Relaxed crystal structures

MnOBr (Pmmn), relaxed in r2SCAN+rVV10:
{"group": "Pmmn", "origin": 2, "cell": {"a": 3.407, "b": 3.765, "c": 8.26}, "sites": [["Mn", "2a", 0.25, 0.25, 0.104], ["O", "2b", 0.25, 0.75, 0.0482], ["Br", "2b", 0.25, 0.75, 0.6709]]}

FeOCl (Pmmn), relaxed in r2SCAN+rVV10:
{"group": "Pmmn", "origin": 2, "cell": {"a": 3.316, "b": 3.722, "c": 7.849}, "sites": [["Fe", "2a", 0.25, 0.25, 0.1167], ["O", "2b", 0.25, 0.75, 0.0484], ["Cl", "2b", 0.25, 0.75, 0.6687]]}

GdOBr (Pmmn), relaxed in r2SCAN+rVV10:
{"group": "Pmmn", "origin": 2, "cell": {"a": 3.897, "b": 4.171, "c": 9.014}, "sites": [["Gd", "2a", 0.25, 0.25, 0.1195], ["O", "2b", 0.25, 0.75, 0.0232], ["Br", "2b", 0.25, 0.75, 0.6493]]}

GdOI (Pmmn), relaxed in r2SCAN+rVV10:
{"group": "Pmmn", "origin": 2, "cell": {"a": 3.998, "b": 4.19, "c": 9.852}, "sites": [["Gd", "2a", 0.25, 0.25, 0.106], ["O", "2b", 0.25, 0.75, 0.0177], ["I", "2b", 0.25, 0.75, 0.6575]]}

ScOBr (Pmmn), relaxed in r2SCAN+rVV10:
{"group": "Pmmn", "origin": 2, "cell": {"a": 3.547, "b": 3.936, "c": 8.657}, "sites": [["Sc", "2a", 0.25, 0.25, 0.1066], ["O", "2b", 0.25, 0.75, 0.0319], ["Br", "2b", 0.25, 0.75, 0.6654]]}

MnOCl (P21/m), relaxed in r2SCAN+rVV10:
{"group": "P2_1/m", "cell": {"a": 3.404, "b": 3.707, "c": 7.845, "beta": 96.85}, "sites": [["Mn", "2e", 0.2082, 0.25, 0.1187], ["O", "2e", 0.773, 0.25, 0.9393], ["Cl", "2e", 0.7199, 0.25, 0.3314]]}
